Relaxed structures from a DFT study of Sb substituting for Si at the coincidence interface of tetragonal MoSi2(110) with Si-terminated 3C-SiC(111)

They can include metastable forms and reference structures, such as a clean host or a free molecule. Learned potentials proposed many of the starting structures, and made any amorphous part.

A periodic cell (C36Mo24SbSi83), relaxed in r2SCAN with the first 30 atoms held:
144
Lattice="9.0347 0 0 4.4959 7.8367 0 -0.4958 0.0552 24.0466" pbc="T T T"
Si 1.462 2.623 20.817
Si 4.448 2.596 20.824
Si 2.939 5.212 20.77
Si 4.48 7.847 20.835
Si 7.48 7.832 20.814
Si 10.461 7.825 20.773
Si 7.458 2.603 20.939
Si 5.952 5.205 20.933
Si 8.965 5.215 20.911
C 11.989 6.964 21.324
C 2.941 1.724 21.387
C 5.919 1.68 21.503
C 4.384 4.33 21.497
C 7.455 4.339 21.492
C 10.521 4.354 21.494
C 8.992 6.992 21.493
C 9.02 1.738 21.565
C 5.98 6.989 21.563
Si 11.907 6.914 23.203
Si 2.877 1.684 23.277
Si 9.576 2.962 23.502
Mo 2.838 4.301 23.549
Si 7.32 6.858 23.499
Mo 5.127 0.347 23.55
Mo 0.604 0.367 23.583
Si 7.329 1.659 23.645
Si 5.136 2.99 23.623
Si 5.071 5.556 23.643
Mo 7.377 4.29 23.733
Si 9.638 5.598 23.667
Si 2.204 0.977 1.694
Si 2.23 3.597 1.726
Si 4.478 7.527 1.702
Si 8.982 7.535 1.725
Si 6.72 0.957 1.761
Mo 4.466 2.289 1.765
Mo 8.994 2.293 1.798
Si 6.732 3.602 1.819
Si 4.432 4.908 1.759
Si 8.985 4.907 1.813
Mo 6.724 6.212 1.797
Mo 11.247 6.217 1.792
Mo 1.088 0.357 4.018
Mo 5.603 0.358 4.016
Si 3.348 1.666 3.996
Si 7.872 1.667 4.013
Si 5.58 2.959 4.005
Si 10.109 2.964 4.012
Mo 3.336 4.273 4.017
Mo 7.855 4.276 4.043
Si 5.6 5.59 4.011
Si 10.127 5.593 4.008
Si 7.837 6.885 4.011
Si 12.358 6.885 4.015
Mo 4.467 2.338 6.244
Si 2.196 1.025 6.261
Si 6.723 1.03 6.268
Mo 8.986 2.337 6.266
Si 2.209 3.651 6.269
Si 6.738 3.655 6.278
Si 4.453 4.948 6.268
Si 8.973 4.95 6.288
Mo 6.713 6.263 6.266
Mo 11.231 6.26 6.254
Si 4.461 7.569 6.271
Si 8.977 7.565 6.266
Mo 1.077 0.404 8.513
Mo 5.604 0.399 8.481
Si 3.328 1.708 8.464
Si 7.87 1.721 8.546
Si 5.601 3.024 8.489
Mo 3.323 4.329 8.474
Mo 7.853 4.33 8.514
Si 5.601 5.641 8.547
Si 7.838 6.921 8.545
Si 12.327 6.914 8.527
Si 10.092 3.02 8.56
Si 10.106 5.629 8.579
Mo 4.454 2.384 10.575
Si 2.276 1.118 10.716
Si 6.627 1.132 10.726
Si 4.456 4.889 10.713
Mo 11.199 6.27 10.737
Mo 8.983 2.455 10.784
Si 2.216 3.69 10.788
Si 6.719 3.695 10.791
Mo 6.749 6.276 10.77
Si 8.977 7.622 10.766
Si 8.982 5.02 10.977
Sb 4.45 7.611 11.114
Si 4.457 2.534 13.105
Si 1.365 2.536 13.22
Si 7.548 2.563 13.246
Si 2.898 5.193 13.212
Si 6.026 5.212 13.234
Si 7.404 7.683 13.215
Si 10.486 7.71 13.222
Si 8.97 5.136 13.311
Si 4.446 7.764 13.593
C 2.929 1.651 13.784
C 5.991 1.667 13.808
C 4.462 4.306 13.793
C 10.478 4.269 13.922
C 8.956 6.894 13.894
C 8.976 1.682 14.047
C 7.471 4.284 13.954
C 11.952 6.886 14.015
C 5.961 6.888 14.052
Si 2.946 1.682 15.713
Si 5.98 1.69 15.742
Si 4.461 4.311 15.732
Si 7.467 4.299 15.82
Si 10.474 4.291 15.796
Si 8.957 6.912 15.788
Si 8.98 1.705 15.891
Si 5.967 6.908 15.891
Si 11.961 6.907 15.874
C 4.459 0.83 16.375
C 2.961 3.421 16.378
C 5.956 3.43 16.42
C 10.448 6.031 16.444
C 1.471 0.832 16.461
C 7.464 0.827 16.467
C 8.969 3.448 16.488
C 4.448 6.032 16.462
C 7.474 6.033 16.482
Si 1.467 0.848 18.323
Si 4.461 0.842 18.273
Si 7.471 0.843 18.337
Si 2.955 3.445 18.275
Si 5.961 3.449 18.332
Si 4.451 6.056 18.333
Si 10.455 6.053 18.314
Si 8.96 3.46 18.364
Si 7.464 6.045 18.361
C 1.444 2.593 18.947
C 4.455 2.579 18.935
C 2.937 5.184 18.907
C 7.463 7.798 18.945
C 10.454 7.804 18.908
C 7.461 2.568 19.014
C 5.942 5.194 19.009
C 8.973 5.197 19.015
C 4.463 7.816 18.953

A periodic cell (C36Mo24SbSi83), relaxed in r2SCAN with the first 30 atoms held:
144
Lattice="9.0347 0 0 4.4959 7.8367 0 -0.4958 0.0552 24.0466" pbc="T T T"
Si 1.462 2.623 20.817
Si 4.448 2.596 20.824
Si 2.939 5.212 20.77
Si 4.48 7.847 20.835
Si 7.48 7.832 20.814
Si 10.461 7.825 20.773
Si 7.458 2.603 20.939
Si 5.952 5.205 20.933
Si 8.965 5.215 20.911
C 11.989 6.964 21.324
C 2.941 1.724 21.387
C 5.919 1.68 21.503
C 4.384 4.33 21.497
C 7.455 4.339 21.492
C 10.521 4.354 21.494
C 8.992 6.992 21.493
C 9.02 1.738 21.565
C 5.98 6.989 21.563
Si 11.907 6.914 23.203
Si 2.877 1.684 23.277
Si 9.576 2.962 23.502
Mo 2.838 4.301 23.549
Si 7.32 6.858 23.499
Mo 5.127 0.347 23.55
Mo 0.604 0.367 23.583
Si 7.329 1.659 23.645
Si 5.136 2.99 23.623
Si 5.071 5.556 23.643
Mo 7.377 4.29 23.733
Si 9.638 5.598 23.667
Si 2.206 0.956 1.696
Si 2.233 3.574 1.726
Si 4.482 7.506 1.701
Si 8.987 7.513 1.725
Si 6.724 0.934 1.762
Mo 4.47 2.267 1.772
Mo 8.997 2.271 1.804
Si 6.738 3.58 1.819
Si 4.435 4.885 1.761
Si 8.988 4.883 1.815
Mo 6.726 6.191 1.803
Mo 11.249 6.193 1.8
Mo 1.095 0.315 4.029
Mo 5.61 0.317 4.026
Si 3.355 1.625 3.997
Si 7.882 1.627 4.016
Si 5.585 2.916 4.009
Si 10.114 2.921 4.016
Mo 3.342 4.229 4.028
Si 5.608 5.548 4.013
Si 10.136 5.551 4.011
Si 7.843 6.843 4.013
Si 12.365 6.843 4.013
Mo 7.861 4.234 4.053
Si 2.201 0.962 6.266
Si 6.735 0.967 6.267
Mo 4.476 2.274 6.262
Mo 8.995 2.279 6.288
Si 2.22 3.587 6.276
Si 6.747 3.59 6.281
Si 4.456 4.884 6.268
Si 8.98 4.882 6.289
Mo 6.726 6.193 6.287
Mo 11.244 6.2 6.266
Si 4.474 7.508 6.272
Si 8.99 7.507 6.264
Mo 1.081 0.318 8.538
Mo 5.622 0.32 8.498
Si 3.338 1.625 8.479
Si 5.606 2.938 8.493
Mo 3.326 4.236 8.499
Si 5.603 5.56 8.537
Si 10.16 5.568 8.525
Si 7.844 6.844 8.54
Si 7.889 1.634 8.552
Si 10.099 2.909 8.597
Mo 7.861 4.233 8.56
Si 12.374 6.849 8.553
Mo 4.483 2.307 10.594
Si 2.242 0.955 10.746
Si 6.711 0.964 10.737
Si 4.465 4.913 10.718
Mo 11.295 6.216 10.73
Si 8.987 7.634 10.73
Si 2.339 3.54 10.822
Si 6.619 3.556 10.817
Mo 6.675 6.23 10.77
Mo 9.014 2.2 10.908
Si 4.473 7.458 10.915
Sb 8.993 4.917 11.055
Si 4.459 2.571 13.113
Si 2.92 5.25 13.189
Si 6.005 5.266 13.215
Si 7.392 7.742 13.201
Si 10.5 7.776 13.198
Si 1.401 2.596 13.255
Si 7.513 2.621 13.274
Si 4.454 7.859 13.346
Si 8.972 5.178 13.51
C 2.939 1.694 13.804
C 5.984 1.712 13.829
C 4.462 4.342 13.793
C 8.959 6.962 13.881
C 11.989 6.966 13.939
C 8.977 1.744 14.005
C 7.441 4.335 13.987
C 10.51 4.323 13.956
C 5.926 6.963 13.986
Si 2.949 1.716 15.727
Si 4.462 4.343 15.731
Si 5.98 1.726 15.755
Si 7.452 4.335 15.848
Si 10.491 4.327 15.825
Si 5.947 6.959 15.841
Si 8.959 6.962 15.796
Si 11.984 6.96 15.819
Si 8.98 1.742 15.864
C 1.465 0.868 16.445
C 4.46 0.867 16.386
C 2.969 3.451 16.391
C 5.949 3.461 16.434
C 4.448 6.07 16.437
C 10.465 6.081 16.419
C 7.471 0.864 16.451
C 8.97 3.483 16.482
C 7.461 6.082 16.458
Si 1.463 0.868 18.316
Si 4.462 0.863 18.283
Si 7.476 0.863 18.329
Si 2.958 3.464 18.285
Si 5.96 3.469 18.342
Si 4.451 6.08 18.319
Si 10.463 6.08 18.304
Si 8.96 3.479 18.364
Si 7.458 6.073 18.351
C 1.444 2.609 18.943
C 4.456 2.595 18.94
C 2.939 5.204 18.899
C 4.462 7.833 18.946
C 7.46 7.818 18.939
C 10.458 7.825 18.903
C 7.462 2.585 19.009
C 5.94 5.215 19.001
C 8.974 5.22 18.999

A periodic cell (C36Mo24SbSi83), relaxed in r2SCAN with the first 30 atoms held:
144
Lattice="9.0347 0 0 4.4959 7.8367 0 -0.4958 0.0552 24.0466" pbc="T T T"
Si 1.462 2.623 20.817
Si 4.448 2.596 20.824
Si 2.939 5.212 20.77
Si 4.48 7.847 20.835
Si 7.48 7.832 20.814
Si 10.461 7.825 20.773
Si 7.458 2.603 20.939
Si 5.952 5.205 20.933
Si 8.965 5.215 20.911
C 11.989 6.964 21.324
C 2.941 1.724 21.387
C 5.919 1.68 21.503
C 4.384 4.33 21.497
C 7.455 4.339 21.492
C 10.521 4.354 21.494
C 8.992 6.992 21.493
C 9.02 1.738 21.565
C 5.98 6.989 21.563
Si 11.907 6.914 23.203
Si 2.877 1.684 23.277
Si 9.576 2.962 23.502
Mo 2.838 4.301 23.549
Si 7.32 6.858 23.499
Mo 5.127 0.347 23.55
Mo 0.604 0.367 23.583
Si 7.329 1.659 23.645
Si 5.136 2.99 23.623
Si 5.071 5.556 23.643
Mo 7.377 4.29 23.733
Si 9.638 5.598 23.667
Si 2.205 0.957 1.696
Si 2.233 3.576 1.727
Si 4.481 7.507 1.702
Si 8.986 7.514 1.726
Si 6.723 0.935 1.762
Mo 4.469 2.269 1.772
Mo 8.996 2.272 1.804
Si 6.737 3.581 1.82
Si 4.434 4.886 1.762
Si 8.987 4.885 1.817
Mo 6.726 6.191 1.804
Mo 11.248 6.194 1.8
Mo 1.093 0.316 4.03
Mo 5.608 0.32 4.027
Si 3.352 1.626 3.996
Si 7.88 1.628 4.018
Si 5.584 2.919 4.011
Si 10.112 2.922 4.017
Mo 3.341 4.232 4.029
Si 5.607 5.549 4.015
Si 10.135 5.553 4.013
Si 7.841 6.844 4.015
Si 12.362 6.844 4.018
Mo 7.86 4.236 4.055
Si 2.199 0.965 6.267
Si 6.733 0.968 6.269
Mo 4.472 2.276 6.259
Mo 8.993 2.282 6.289
Si 2.217 3.592 6.275
Si 6.749 3.596 6.286
Si 4.455 4.889 6.272
Si 8.983 4.888 6.295
Mo 6.724 6.196 6.288
Mo 11.24 6.202 6.27
Si 4.472 7.51 6.277
Si 8.988 7.507 6.264
Mo 1.077 0.321 8.54
Mo 5.617 0.323 8.497
Si 3.328 1.626 8.479
Si 7.889 1.638 8.549
Si 5.58 2.929 8.472
Mo 3.328 4.246 8.494
Si 5.611 5.567 8.55
Si 7.845 6.849 8.542
Si 10.104 2.919 8.597
Mo 7.881 4.248 8.566
Si 10.132 5.559 8.569
Si 12.365 6.849 8.552
Mo 4.446 2.29 10.597
Si 6.706 0.873 10.723
Si 4.381 4.959 10.707
Mo 11.258 6.2 10.732
Si 8.975 7.557 10.738
Si 2.264 0.979 10.754
Si 2.26 3.576 10.81
Mo 6.729 6.272 10.788
Mo 9.087 2.245 10.892
Si 4.495 7.493 10.928
Sb 6.711 3.586 10.993
Si 9.077 4.99 10.963
Si 4.442 2.561 13.123
Si 1.401 2.591 13.242
Si 2.911 5.238 13.19
Si 7.4 7.731 13.197
Si 10.493 7.771 13.204
Si 8.975 5.163 13.303
Si 6.007 5.277 13.268
Si 4.456 7.845 13.35
Si 7.512 2.617 13.395
C 2.931 1.684 13.81
C 5.974 1.705 13.847
C 4.462 4.34 13.795
C 10.493 4.321 13.925
C 8.961 6.935 13.855
C 11.986 6.957 13.933
C 8.987 1.73 14.014
C 7.469 4.355 13.994
C 5.931 6.97 14.005
Si 2.947 1.712 15.727
Si 4.462 4.341 15.735
Si 5.974 1.722 15.771
Si 7.469 4.346 15.849
Si 10.483 4.329 15.795
Si 8.961 6.947 15.77
Si 11.982 6.955 15.818
Si 8.985 1.736 15.877
Si 5.95 6.96 15.855
C 4.457 0.856 16.382
C 2.963 3.451 16.381
C 5.957 3.465 16.43
C 4.448 6.068 16.439
C 10.464 6.076 16.411
C 1.467 0.867 16.456
C 7.471 0.859 16.453
C 8.975 3.48 16.482
C 7.466 6.085 16.464
Si 1.465 0.867 18.323
Si 4.461 0.858 18.28
Si 7.476 0.86 18.331
Si 2.956 3.464 18.278
Si 5.962 3.47 18.34
Si 4.451 6.078 18.321
Si 10.462 6.078 18.298
Si 8.963 3.478 18.363
Si 7.461 6.073 18.353
C 1.444 2.609 18.945
C 4.456 2.594 18.935
C 2.938 5.203 18.898
C 4.462 7.832 18.948
C 7.461 7.817 18.943
C 10.457 7.822 18.902
C 7.463 2.584 19.009
C 5.941 5.215 19.001
C 8.975 5.219 18.999

A periodic cell (C36Mo24SbSi83), relaxed in r2SCAN with the first 30 atoms held:
144
Lattice="9.0347 0 0 4.4959 7.8367 0 -0.4958 0.0552 24.0466" pbc="T T T"
Si 1.462 2.623 20.817
Si 4.448 2.596 20.824
Si 2.939 5.212 20.77
Si 4.48 7.847 20.835
Si 7.48 7.832 20.814
Si 10.461 7.825 20.773
Si 7.458 2.603 20.939
Si 5.952 5.205 20.933
Si 8.965 5.215 20.911
C 11.989 6.964 21.324
C 2.941 1.724 21.387
C 5.919 1.68 21.503
C 4.384 4.33 21.497
C 7.455 4.339 21.492
C 10.521 4.354 21.494
C 8.992 6.992 21.493
C 9.02 1.738 21.565
C 5.98 6.989 21.563
Si 11.907 6.914 23.203
Si 2.877 1.684 23.277
Si 9.576 2.962 23.502
Mo 2.838 4.301 23.549
Si 7.32 6.858 23.499
Mo 5.127 0.347 23.55
Mo 0.604 0.367 23.583
Si 7.329 1.659 23.645
Si 5.136 2.99 23.623
Si 5.071 5.556 23.643
Mo 7.377 4.29 23.733
Si 9.638 5.598 23.667
Si 2.206 0.958 1.697
Si 2.233 3.577 1.727
Si 4.482 7.508 1.703
Si 8.987 7.516 1.726
Si 6.723 0.937 1.762
Mo 4.47 2.27 1.773
Mo 8.996 2.274 1.804
Si 6.737 3.583 1.821
Si 4.434 4.887 1.762
Si 8.987 4.886 1.817
Mo 6.726 6.193 1.803
Mo 11.249 6.196 1.801
Mo 1.094 0.319 4.03
Mo 5.609 0.322 4.027
Si 3.355 1.629 4.001
Si 7.879 1.63 4.014
Si 5.584 2.921 4.013
Si 10.113 2.925 4.018
Mo 3.341 4.234 4.03
Si 5.607 5.552 4.014
Si 10.135 5.556 4.015
Si 7.843 6.848 4.013
Si 12.362 6.846 4.02
Mo 7.861 4.239 4.054
Si 2.202 0.968 6.27
Si 6.732 0.972 6.272
Mo 4.476 2.284 6.266
Mo 8.991 2.283 6.285
Si 2.221 3.598 6.275
Si 6.749 3.598 6.286
Si 4.456 4.892 6.27
Si 8.981 4.893 6.298
Mo 6.726 6.203 6.284
Mo 11.241 6.203 6.275
Si 4.469 7.513 6.275
Si 8.992 7.513 6.266
Mo 1.077 0.326 8.541
Mo 5.618 0.33 8.495
Si 3.343 1.634 8.49
Si 5.615 2.946 8.506
Si 10.074 2.913 8.539
Mo 3.341 4.252 8.498
Si 5.613 5.57 8.518
Si 7.85 6.852 8.531
Si 7.879 1.642 8.565
Mo 7.876 4.252 8.57
Si 10.133 5.567 8.587
Si 12.361 6.857 8.569
Mo 4.51 2.29 10.604
Si 2.264 0.862 10.733
Si 4.553 4.959 10.687
Si 9.004 7.555 10.731
Si 6.692 0.986 10.752
Si 6.704 3.585 10.818
Mo 6.705 6.211 10.764
Mo 11.243 6.259 10.752
Mo 8.931 2.235 10.906
Si 4.456 7.49 10.934
Sb 2.239 3.584 10.978
Si 8.896 5.004 10.964
Si 4.474 2.558 13.128
Si 2.92 5.255 13.247
Si 6.013 5.25 13.214
Si 7.399 7.739 13.209
Si 10.496 7.761 13.196
Si 7.516 2.612 13.264
Si 8.966 5.159 13.304
Si 4.453 7.837 13.346
Si 1.397 2.587 13.362
C 2.946 1.687 13.824
C 5.992 1.698 13.834
C 4.464 4.336 13.8
C 8.958 6.933 13.852
C 8.965 1.722 14.014
C 7.459 4.33 13.956
C 10.483 4.335 13.958
C 5.931 6.95 13.981
C 11.986 6.966 13.96
Si 2.954 1.711 15.743
Si 4.463 4.338 15.737
Si 5.981 1.719 15.756
Si 7.461 4.333 15.819
Si 10.474 4.335 15.822
Si 8.958 6.945 15.769
Si 5.949 6.95 15.839
Si 11.981 6.957 15.834
Si 8.976 1.732 15.876
C 1.465 0.861 16.448
C 4.463 0.854 16.381
C 2.961 3.452 16.388
C 5.956 3.459 16.424
C 4.449 6.066 16.44
C 7.463 6.074 16.45
C 10.461 6.08 16.424
C 7.469 0.859 16.462
C 8.966 3.477 16.48
Si 1.464 0.863 18.318
Si 4.463 0.857 18.279
Si 7.475 0.861 18.336
Si 2.956 3.463 18.283
Si 5.962 3.467 18.336
Si 4.452 6.077 18.321
Si 7.46 6.068 18.345
Si 10.46 6.079 18.305
Si 8.958 3.477 18.363
C 1.442 2.607 18.942
C 4.456 2.593 18.935
C 2.938 5.203 18.899
C 4.462 7.83 18.948
C 7.461 7.814 18.938
C 10.457 7.822 18.907
C 7.462 2.584 19.011
C 5.942 5.212 19
C 8.973 5.217 18.999

A periodic cell (C36Mo24SbSi83), relaxed in r2SCAN with the first 30 atoms held:
144
Lattice="9.0347 0 0 4.4959 7.8367 0 -0.4958 0.0552 24.0466" pbc="T T T"
Si 1.462 2.623 20.817
Si 4.448 2.596 20.824
Si 2.939 5.212 20.77
Si 4.48 7.847 20.835
Si 7.48 7.832 20.814
Si 10.461 7.825 20.773
Si 7.458 2.603 20.939
Si 5.952 5.205 20.933
Si 8.965 5.215 20.911
C 11.989 6.964 21.324
C 2.941 1.724 21.387
C 5.919 1.68 21.503
C 4.384 4.33 21.497
C 7.455 4.339 21.492
C 10.521 4.354 21.494
C 8.992 6.992 21.493
C 9.02 1.738 21.565
C 5.98 6.989 21.563
Si 11.907 6.914 23.203
Si 2.877 1.684 23.277
Si 9.576 2.962 23.502
Mo 2.838 4.301 23.549
Si 7.32 6.858 23.499
Mo 5.127 0.347 23.55
Mo 0.604 0.367 23.583
Si 7.329 1.659 23.645
Si 5.136 2.99 23.623
Si 5.071 5.556 23.643
Mo 7.377 4.29 23.733
Si 9.638 5.598 23.667
Si 2.206 0.966 1.698
Si 2.233 3.585 1.727
Si 4.481 7.516 1.704
Si 8.986 7.523 1.727
Si 6.723 0.945 1.763
Mo 4.469 2.278 1.77
Mo 8.996 2.282 1.801
Si 6.736 3.59 1.821
Si 4.434 4.896 1.761
Si 8.987 4.895 1.817
Mo 6.726 6.2 1.8
Mo 11.249 6.205 1.797
Mo 1.092 0.334 4.025
Mo 5.608 0.337 4.023
Si 3.352 1.644 4.001
Si 7.878 1.646 4.017
Si 5.583 2.937 4.012
Si 10.114 2.942 4.013
Mo 3.341 4.25 4.024
Mo 7.859 4.254 4.05
Si 5.604 5.567 4.013
Si 10.134 5.571 4.015
Si 7.841 6.862 4.014
Si 12.362 6.862 4.021
Si 2.2 0.993 6.27
Si 6.728 0.994 6.267
Mo 4.474 2.302 6.256
Mo 8.996 2.307 6.274
Si 2.218 3.619 6.277
Si 6.744 3.622 6.286
Si 4.454 4.914 6.271
Si 8.982 4.915 6.293
Mo 6.719 6.226 6.275
Mo 11.238 6.229 6.266
Si 4.468 7.535 6.284
Si 8.984 7.532 6.267
Mo 1.07 0.355 8.544
Mo 5.601 0.353 8.483
Si 3.326 1.665 8.488
Si 7.898 1.687 8.503
Si 5.604 2.978 8.505
Mo 3.333 4.282 8.478
Mo 7.867 4.281 8.542
Si 5.603 5.594 8.542
Si 7.836 6.877 8.521
Si 10.107 2.97 8.586
Si 10.127 5.586 8.587
Si 12.36 6.878 8.578
Mo 4.439 2.368 10.593
Si 4.446 4.926 10.723
Mo 11.263 6.176 10.743
Si 8.892 7.536 10.702
Si 2.223 1.04 10.765
Mo 9.053 2.37 10.842
Si 2.248 3.626 10.813
Si 6.69 3.761 10.8
Mo 6.731 6.256 10.767
Sb 6.712 1.028 10.926
Si 9.008 4.963 10.983
Si 4.556 7.462 10.989
Si 4.446 2.561 13.12
Si 1.381 2.564 13.231
Si 2.904 5.212 13.199
Si 6.017 5.237 13.228
Si 7.396 7.716 13.209
Si 7.537 2.606 13.3
Si 8.974 5.15 13.308
Si 10.474 7.753 13.333
Si 4.453 7.797 13.366
C 2.931 1.672 13.802
C 4.461 4.329 13.799
C 5.978 1.711 13.862
C 10.485 4.295 13.928
C 8.943 6.912 13.889
C 8.978 1.692 14.01
C 7.468 4.324 13.967
C 5.937 6.927 14.005
C 11.979 6.924 13.969
Si 2.945 1.7 15.723
Si 4.46 4.33 15.735
Si 5.975 1.72 15.777
Si 7.465 4.323 15.829
Si 10.477 4.311 15.796
Si 8.952 6.929 15.795
Si 11.978 6.934 15.843
Si 8.981 1.715 15.864
Si 5.952 6.937 15.853
C 4.456 0.845 16.386
C 2.961 3.439 16.382
C 5.955 3.457 16.435
C 10.458 6.056 16.426
C 1.466 0.849 16.452
C 7.468 0.846 16.459
C 8.969 3.461 16.477
C 4.449 6.053 16.45
C 7.461 6.06 16.471
Si 1.464 0.857 18.318
Si 4.46 0.852 18.281
Si 7.474 0.853 18.333
Si 2.955 3.456 18.277
Si 5.961 3.464 18.341
Si 4.451 6.07 18.326
Si 10.459 6.067 18.305
Si 8.96 3.468 18.358
Si 7.459 6.06 18.356
C 1.443 2.601 18.944
C 4.455 2.588 18.938
C 2.937 5.195 18.902
C 7.46 7.808 18.944
C 10.456 7.814 18.906
C 7.462 2.577 19.012
C 5.94 5.207 19.009
C 8.973 5.208 19.004
C 4.462 7.825 18.951

A periodic cell (C36Mo24SbSi83), relaxed in r2SCAN with the first 30 atoms held:
144
Lattice="9.0347 0 0 4.4959 7.8367 0 -0.4958 0.0552 24.0466" pbc="T T T"
Si 1.462 2.623 20.817
Si 4.448 2.596 20.824
Si 2.939 5.212 20.77
Si 4.48 7.847 20.835
Si 7.48 7.832 20.814
Si 10.461 7.825 20.773
Si 7.458 2.603 20.939
Si 5.952 5.205 20.933
Si 8.965 5.215 20.911
C 11.989 6.964 21.324
C 2.941 1.724 21.387
C 5.919 1.68 21.503
C 4.384 4.33 21.497
C 7.455 4.339 21.492
C 10.521 4.354 21.494
C 8.992 6.992 21.493
C 9.02 1.738 21.565
C 5.98 6.989 21.563
Si 11.907 6.914 23.203
Si 2.877 1.684 23.277
Si 9.576 2.962 23.502
Mo 2.838 4.301 23.549
Si 7.32 6.858 23.499
Mo 5.127 0.347 23.55
Mo 0.604 0.367 23.583
Si 7.329 1.659 23.645
Si 5.136 2.99 23.623
Si 5.071 5.556 23.643
Mo 7.377 4.29 23.733
Si 9.638 5.598 23.667
Si 2.203 0.973 1.697
Si 2.23 3.592 1.728
Si 4.478 7.522 1.703
Si 8.983 7.53 1.726
Si 6.72 0.952 1.763
Mo 4.466 2.284 1.768
Mo 8.994 2.288 1.801
Si 6.733 3.597 1.82
Si 4.431 4.903 1.761
Si 8.985 4.902 1.816
Mo 6.724 6.207 1.799
Mo 11.247 6.212 1.795
Mo 1.087 0.347 4.022
Mo 5.603 0.349 4.021
Si 3.347 1.657 3.999
Si 7.873 1.658 4.017
Si 5.58 2.951 4.006
Si 10.108 2.954 4.017
Mo 3.335 4.263 4.022
Mo 7.855 4.267 4.046
Si 5.6 5.581 4.014
Si 10.128 5.585 4.013
Si 7.837 6.876 4.015
Si 12.357 6.875 4.019
Mo 4.468 2.325 6.247
Si 2.191 1.009 6.268
Si 6.725 1.015 6.269
Mo 8.986 2.323 6.274
Si 2.207 3.638 6.277
Si 6.738 3.641 6.281
Si 4.449 4.936 6.269
Si 8.972 4.935 6.293
Mo 6.712 6.248 6.272
Mo 11.23 6.247 6.263
Si 4.456 7.553 6.281
Si 8.978 7.552 6.272
Mo 1.056 0.374 8.52
Mo 5.604 0.383 8.489
Si 3.344 1.7 8.452
Si 5.604 3.007 8.49
Mo 3.319 4.309 8.483
Mo 7.857 4.31 8.523
Si 5.592 5.616 8.546
Si 7.866 1.702 8.552
Si 10.085 2.994 8.58
Si 10.112 5.614 8.574
Si 7.83 6.901 8.551
Si 12.349 6.91 8.569
Mo 4.484 2.383 10.588
Si 6.699 1.079 10.749
Si 4.467 4.944 10.734
Mo 11.226 6.27 10.738
Si 9.065 7.558 10.74
Mo 8.918 2.403 10.821
Si 6.683 3.654 10.797
Si 2.227 3.768 10.786
Mo 6.684 6.196 10.771
Sb 2.202 1.045 10.941
Si 8.952 4.986 10.974
Si 4.361 7.5 11.01
Si 4.471 2.55 13.118
Si 7.543 2.566 13.244
Si 2.909 5.204 13.21
Si 6.019 5.216 13.221
Si 10.494 7.732 13.218
Si 1.372 2.562 13.285
Si 8.965 5.14 13.306
Si 7.416 7.707 13.327
Si 4.448 7.771 13.37
C 2.945 1.68 13.836
C 5.993 1.676 13.823
C 4.463 4.316 13.803
C 10.48 4.293 13.931
C 8.969 6.899 13.894
C 8.976 1.667 14.015
C 7.467 4.29 13.95
C 5.936 6.904 14.02
C 11.973 6.909 13.97
Si 2.953 1.699 15.748
Si 5.983 1.697 15.748
Si 4.462 4.32 15.737
Si 7.465 4.305 15.815
Si 10.475 4.304 15.805
Si 8.963 6.918 15.797
Si 11.975 6.924 15.838
Si 8.979 1.699 15.865
Si 5.952 6.92 15.866
C 4.464 0.835 16.386
C 2.962 3.437 16.393
C 5.956 3.438 16.422
C 10.461 6.046 16.434
C 1.469 0.838 16.456
C 7.468 0.832 16.459
C 8.969 3.448 16.475
C 4.447 6.043 16.454
C 7.467 6.044 16.467
Si 4.464 0.846 18.281
Si 7.474 0.846 18.331
Si 1.465 0.851 18.32
Si 2.956 3.452 18.283
Si 5.962 3.454 18.333
Si 4.451 6.063 18.328
Si 10.46 6.061 18.31
Si 8.96 3.461 18.357
Si 7.462 6.051 18.353
C 1.443 2.596 18.945
C 4.456 2.583 18.938
C 2.938 5.191 18.907
C 7.462 7.801 18.943
C 10.457 7.808 18.909
C 7.462 2.571 19.011
C 5.941 5.199 19.006
C 8.974 5.201 19.006
C 4.463 7.82 18.952
